Relaxed point defects in CaY2Ga6 (P6/mmm)

Each is one defect in a periodic cell, named by the atoms that it adds and removes. Nearby atoms may have rearranged, and its site needn't be the most stable one. Unless it was free, the lattice is the bulk crystal's, which may come from another functional.

One Ca vacancy (Ca5Ga36Y12), relaxed in r2SCAN:
53
Lattice="3.6309 -6.289 8.4339 -7.2619 0 8.4339 -3.6309 -6.289 -8.4339" pbc="T T T"
Ca -3.631 -6.289 -4.307
Ga -2.413 -8.399 -2.196
Ga -6.067 -6.289 -2.196
Ga -2.413 -4.179 -2.196
Ga -4.841 -8.384 -2.085
Ga -1.212 -6.289 -2.085
Ga -4.841 -4.194 -2.085
Ga -1.212 -10.479 -1.992
Ga -8.469 -6.289 -1.992
Ga -1.212 -2.099 -1.992
Y 0 -8.333 0
Ca -3.631 -6.289 0.01
Y -7.217 -4.167 0
Y 0 -4.245 0
Y -3.676 -2.122 0
Ga -1.211 -10.48 1.987
Ga -8.471 -6.289 1.987
Ga -1.211 -2.098 1.987
Ga -4.846 -8.393 2.1
Ga -1.201 -6.289 2.1
Ga -4.846 -4.185 2.1
Ga -2.407 -8.408 2.187
Ga -6.078 -6.289 2.187
Ga -2.407 -4.17 2.187
Y -3.631 -10.49 4.217
Y -7.269 -8.39 4.217
Y 0.008 -8.39 4.217
Ca -3.631 -6.289 4.217
Y -7.269 -4.188 4.217
Y 0.008 -4.188 4.217
Y -3.631 -2.088 4.217
Ga -4.854 -8.408 6.247
Ga -1.184 -6.289 6.247
Ga -4.854 -4.17 6.247
Ga -2.416 -8.393 6.334
Ga -6.061 -6.289 6.334
Ga -2.416 -4.185 6.334
Ga -6.051 -10.48 6.447
Ga 1.209 -6.289 6.447
Ga -6.051 -2.098 6.447
Ca -3.631 -6.289 8.424
Y -0.045 -4.167 8.434
Y -3.586 -2.122 8.434
Ga -6.05 -10.479 10.426
Ga 1.207 -6.289 10.426
Ga -6.05 -2.099 10.426
Ga -2.421 -8.384 10.519
Ga -6.05 -6.289 10.519
Ga -2.421 -4.194 10.519
Ga -4.849 -8.399 10.63
Ga -1.195 -6.289 10.63
Ga -4.849 -4.179 10.63
Ca -3.631 -6.289 12.741

One Y vacancy (Ca6Ga36Y11), relaxed in r2SCAN:
53
Lattice="3.6309 -6.289 8.4339 -7.2619 0 8.4339 -3.6309 -6.289 -8.4339" pbc="T T T"
Ca -3.635 -6.291 -4.217
Ga -1.216 -10.468 -2.086
Ga -4.844 -8.396 -2.133
Ga -2.415 -8.394 -2.114
Ga -8.462 -6.286 -2.133
Ga -6.063 -6.293 -2.086
Ga -1.196 -6.291 -2.086
Ga -4.842 -4.181 -2.102
Ga -2.409 -4.187 -2.138
Ga -1.22 -2.103 -2.102
Y -7.262 -8.385 0.016
Ca -3.637 -6.285 0
Y -7.224 -4.215 0
Y 0 -4.149 0
Ca 0 -0.007 0
Ga -1.215 -10.473 2.114
Ga -4.84 -8.398 2.138
Ga -2.412 -8.397 2.086
Ga -8.462 -6.281 2.138
Ga -6.062 -6.294 2.102
Ga -1.2 -6.289 2.114
Ga -4.844 -4.181 2.086
Ga -2.413 -4.185 2.133
Ga -1.22 -2.104 2.086
Y -3.631 -10.501 4.217
Y 0 -8.385 4.168
Ca -3.631 -6.285 4.217
Y -7.245 -4.183 4.217
Y -0.017 -4.183 4.217
Y -3.631 -2.096 4.217
Y -7.262 -8.385 4.266
Ga -6.046 -10.473 6.32
Ga -4.85 -8.397 6.348
Ga -2.422 -8.398 6.296
Ga -6.062 -6.289 6.32
Ga -1.199 -6.294 6.332
Ga 1.2 -6.281 6.296
Ga -4.849 -4.185 6.301
Ga -2.418 -4.181 6.348
Ga -6.042 -2.104 6.348
Y 0 -8.385 8.418
Ca -3.624 -6.285 8.434
Y -0.038 -4.215 8.434
Ga -6.046 -10.468 10.52
Ga -4.846 -8.394 10.548
Ga -6.066 -6.291 10.52
Ga -1.199 -6.293 10.52
Ga -2.42 -4.181 10.536
Ga -6.041 -2.103 10.536
Ga -2.418 -8.396 10.567
Ga 1.2 -6.286 10.567
Ga -4.853 -4.187 10.572
Ca -3.627 -6.291 12.651

One Ga vacancy (Ca6Ga35Y12), relaxed in r2SCAN:
53
Lattice="3.6309 -6.289 8.4339 -7.2619 0 8.4339 -3.6309 -6.289 -8.4339" pbc="T T T"
Ca -3.615 -6.289 -8.396
Ca -3.607 -6.289 -4.227
Ga -1.206 -10.472 -2.089
Ga -4.842 -8.398 -2.083
Ga -2.408 -8.393 -2.121
Ga -8.448 -6.289 -2.087
Ga -6.053 -6.289 -2.101
Ga -1.196 -6.289 -2.089
Ga -4.842 -4.18 -2.083
Ga -2.408 -4.185 -2.121
Ga -1.206 -2.105 -2.089
Y -3.629 -10.477 0.013
Ca -3.653 -6.289 0.017
Y -3.629 -2.101 0.013
Ga -1.155 -10.466 2.118
Ga -4.884 -8.354 2.118
Ga -2.424 -8.403 2.115
Ga -6.301 -6.289 2.109
Ga -1.201 -6.289 2.121
Ga -4.884 -4.224 2.118
Ga -2.424 -4.175 2.115
Ga -1.155 -2.112 2.118
Y -3.627 -10.48 4.22
Y -7.256 -8.411 4.212
Y 0.017 -8.392 4.219
Ca -3.655 -6.289 4.21
Y -7.256 -4.167 4.212
Y 0.017 -4.186 4.219
Y -3.627 -2.098 4.22
Ga -4.842 -8.396 6.321
Ga -2.409 -8.391 6.299
Ga -6.064 -6.289 6.314
Ga -1.188 -6.289 6.338
Ga 1.211 -6.289 6.321
Ga -4.842 -4.182 6.321
Ga -2.409 -4.187 6.299
Ga -6.034 -10.479 6.374
Ga -6.034 -2.099 6.374
Y -7.254 -8.388 8.449
Ca -3.62 -6.289 8.438
Y -7.254 -4.19 8.449
Y -3.617 -10.453 8.454
Y -3.617 -2.125 8.454
Ga -5.946 -10.57 10.549
Ga -2.405 -8.393 10.549
Ga -6.063 -6.289 10.533
Ga -1.18 -6.289 10.55
Ga -2.405 -4.185 10.549
Ga -5.946 -2.008 10.549
Ga -4.854 -8.41 10.553
Ga 1.225 -6.289 10.569
Ga -4.854 -4.168 10.553
Ca -3.619 -6.289 12.658
